Relaxed surfaces of RbMoSbO6 (Ima2)

Miller indices refer to the conventional cell with roughly a = 7.3 Å, b = 10.3 Å, c = 7.6 Å. A slab's termination, or an adsorbate's site, needn't be the most stable one. Unless it was free, the lattice is the bulk crystal's, which may come from another functional.

A (011) slab (4 Mo, 24 O, 4 Rb and 4 Sb atoms), relaxed in r2SCAN with the first 12 atoms held:
36
Lattice="7.1725 0 0 3.5863 6.3087 0 0 0 28.0736" pbc="T T F"
O 1.793 2.145 11.864
Rb 5.379 2.094 12.503
Mo 1.793 0.051 13.057
O 3.117 0.997 14.037
O 7.642 0.997 14.037
O 5.379 4.88 13.954
Rb 8.966 4.277 14.17
O 5.379 0.592 15.446
O 4.056 3.085 15.632
O 6.703 3.085 15.632
Sb 3.586 1.189 15.95
Sb 7.173 1.189 15.95
O 7.531 5.509 7.876
Rb 5.126 2.586 8.165
O 5.035 5.219 9.31
O 2.825 1.428 9.437
O 7.376 1.39 9.602
Sb 6.965 5.766 9.603
O 2.824 3.954 9.83
Sb 3.384 5.819 10.103
Mo 1.577 2.575 10.208
O 7.401 3.871 10.248
O 5.161 0.153 10.286
O 6.429 5.985 11.593
O 3.769 5.909 11.956
O 1.795 1.853 16.338
Mo 5.378 4.29 16.329
O 4.041 5.62 16.283
O 6.72 5.618 16.263
O 3.902 1.38 17.929
O 6.858 1.385 17.929
O 5.383 3.839 17.959
Rb 1.794 3.122 18.929
Mo 5.381 1.093 18.988
O 8.969 5.768 19.504
O 5.379 2.062 20.381

A (011) slab (8 Mo, 48 O, 8 Rb and 8 Sb atoms), relaxed in r2SCAN with the first 28 atoms held:
72
Lattice="7.2568 0 0 0.1676 12.4709 0 0 0 28.1607" pbc="T T F"
Sb 5.076 2.886 12.123
Sb 3.304 6.003 12.123
Sb 1.532 9.121 12.123
Sb 7.016 12.239 12.123
O 3.662 1.549 12.467
O 1.432 5.472 12.467
Mo 6.877 5.972 12.46
O 0.118 7.785 12.467
O 5.144 11.707 12.467
Mo 3.332 12.207 12.46
O 6.522 1.645 12.567
O 2.977 7.88 12.567
O 4.99 3.369 14.037
O 3.676 5.682 14.037
O 1.446 9.605 14.037
O 7.388 11.918 14.037
O 6.463 5.737 14.124
O 2.918 11.972 14.124
Rb 0.935 2.594 14.762
Rb 4.647 8.829 14.762
Mo 4.643 4.702 15.317
Mo 1.098 10.937 15.317
O 3.356 3.97 16.213
O 7.068 10.206 16.213
O 1.099 0.085 16.296
O 6.119 4.018 16.296
O 4.811 6.32 16.296
O 2.575 10.254 16.296
O 1.632 7.08 7.642
O 4.839 1.511 7.853
O 5.319 11.357 8.518
Rb 5.045 4.443 8.751
Rb 1.521 11.288 8.906
Mo 4.959 0.48 9.244
Mo 1.493 7.011 9.337
O 7.299 6.17 9.808
O 3.416 0.215 10.114
O 2.955 6.224 10.08
O 1.523 8.669 10.088
O 6.632 0.179 10.218
O 5.146 2.362 10.289
Rb 5.139 9.207 10.491
Rb 1.421 2.686 10.676
O 3.666 4.184 11.604
O 7.393 10.369 11.596
O 6.497 4.279 11.794
O 5.178 6.567 11.778
O 2.949 10.424 11.755
O 1.469 0.249 11.88
Rb 4.395 0.489 16.618
O 6.802 1.799 17.073
Rb 1.02 6.727 17.101
O 2.385 1.865 17.98
O 1.122 4.152 18.023
Sb 0.782 0.726 18.185
Sb 6.544 3.428 18.185
Sb 4.74 6.654 18.202
O 3.3 8.088 18.171
Sb 2.788 10.01 18.198
O 4.675 10.452 18.232
O 6.028 8.101 18.291
O 4.65 3.093 18.581
O 6.927 11.723 18.606
Mo 2.83 3.561 18.71
O 6.143 5.385 18.732
O 3.295 5.486 18.66
O 1.018 9.374 18.679
Mo 6.439 9.951 18.849
O 2.375 11.833 18.769
O 7.272 2.042 19.505
O 2.531 3.376 20.333
O 6.19 9.835 20.487

A (121) slab (6 Mo, 36 O, 6 Rb and 6 Sb atoms), relaxed in r2SCAN with the first 24 atoms held:
54
Lattice="7.2568 0 0 -0.498 10.4819 0 0 0 26.8652" pbc="T T F"
O 4.869 8.929 11.514
O 1.311 6.306 11.571
O 5.78 6.3 11.673
O 2.01 8.949 11.65
Mo 0.343 4.765 12.044
Sb 3.455 10.217 12.01
O 5.358 1.057 12.333
O 1.63 3.649 12.349
O 6.124 3.64 12.444
O 2.536 1.015 12.532
O 0.34 1.641 13.792
Sb 5.725 2.273 13.82
O 0.176 5.513 13.781
O 3.541 9.5 13.849
O 3.844 2.889 13.869
Rb 0.34 8.447 13.989
Mo 2.152 2.052 14.076
Rb 3.927 5.819 14.163
O 1.655 3.524 15.135
O 5.353 0.901 15.192
O 2.566 0.894 15.294
O 6.052 3.544 15.271
Sb 0.241 4.812 15.631
Mo 3.888 9.841 15.664
O -0.179 4.086 7.116
O 4.041 0.523 7.225
Sb -0.099 5.238 8.495
Mo 3.525 10.018 8.591
O 1.409 6.378 8.721
O 2.016 8.997 8.742
O 4.959 9.039 8.709
O 5.636 6.325 8.906
O 3.928 0.554 10.127
O -0.04 4.302 10.182
O 3.551 7.064 10.21
Sb 1.684 7.652 10.201
O -0.193 8.22 10.217
Mo 5.355 7.467 10.463
Rb 4.015 3.593 10.601
Rb 0.352 0.653 10.731
O 1.591 6.327 15.309
O 5.21 8.714 15.883
O 6.079 6.04 16.185
O 2.375 8.642 16.203
Sb 1.911 6.933 17.075
O 4.25 0.147 17.226
Rb 3.817 3.265 17.316
O 1.158 4.966 17.381
O 3.698 6.39 17.514
Rb -0.339 10.345 17.579
Mo 5.623 6.872 17.93
O 0.333 7.629 17.903
O 5.28 8.343 18.736
O 5.813 5.672 19.1

A (112) slab (8 Mo, 48 O, 8 Rb and 8 Sb atoms), relaxed in r2SCAN with the first 28 atoms held:
72
Lattice="7.2568 0 0 3.3818 11.8547 0 0 0 28.7531" pbc="T T F"
O 5.648 3.425 12.339
Sb 3.79 7.498 12.546
Rb 5.704 11.116 12.636
Mo 5.996 1.625 12.753
O 9.209 11.588 12.763
Mo 7.474 7.352 12.851
O 5.662 7.778 13.114
O 3.423 9.348 13.065
O 7.858 9.183 13.183
Rb 2.447 3.718 13.36
O 4.519 1.708 13.945
O 7.282 1.792 13.898
Sb 9.274 10.174 14.147
O 7.888 6.7 14.4
O 3.418 6.791 14.353
O 3.432 11.144 15.128
O 2.24 0.703 15.203
O 7.829 11.011 15.165
O 9.36 8.776 15.541
Sb 4.12 0.994 15.748
Rb 6.034 4.612 15.838
O 2.283 5.084 15.965
Mo 2.451 6.975 15.955
Mo 0.548 0.848 16.053
O 5.992 1.274 16.316
O 3.753 2.844 16.267
O 0.931 2.679 16.385
Rb 6.159 9.069 16.561
Rb 8.852 11.125 7.894
O 0.395 1.018 7.95
O 6.275 8.625 8.025
O 5.324 1.858 8.957
O 3.173 0.368 9.068
Sb 7.301 2.123 9.366
O 5.646 6.308 9.501
Rb 1.971 5.61 9.628
Mo 5.856 8.128 9.598
Mo 3.668 1.847 9.809
O 1.928 2.637 9.781
O 6.971 3.999 9.756
O 4.089 3.897 9.996
O 4.596 9.474 10.266
O 3.993 8.167 10.527
O 7.212 8.333 10.655
Sb 5.541 4.775 10.856
O 7.005 1.408 11.154
O 4.037 1.384 11.449
O 4.14 5.743 11.867
O 6.936 5.815 11.891
O 9.181 7.147 12.058
O 3.723 7.145 17.099
O 8.211 7.216 17.199
Sb 2.376 3.618 17.387
O 3.776 0.236 17.514
O 0.92 0.152 17.587
O 3.781 4.65 18.338
O 5.992 6.056 18.406
Rb 9.452 10.047 18.388
O 8.162 4.482 18.457
O 2.412 2.226 18.769
Sb 7.855 6.35 18.862
O 6.567 10.222 19.136
Mo 2.926 0.444 19.245
Mo 4.247 6.205 19.291
O 4.586 8.109 19.448
Rb 6.733 2.097 19.522
O 2.414 6.545 19.565
O 7.412 7.704 20.151
O 1.542 0.107 20.255
O 4.269 0.725 20.273
Sb 5.969 9.027 20.527
O 4.728 5.656 20.805
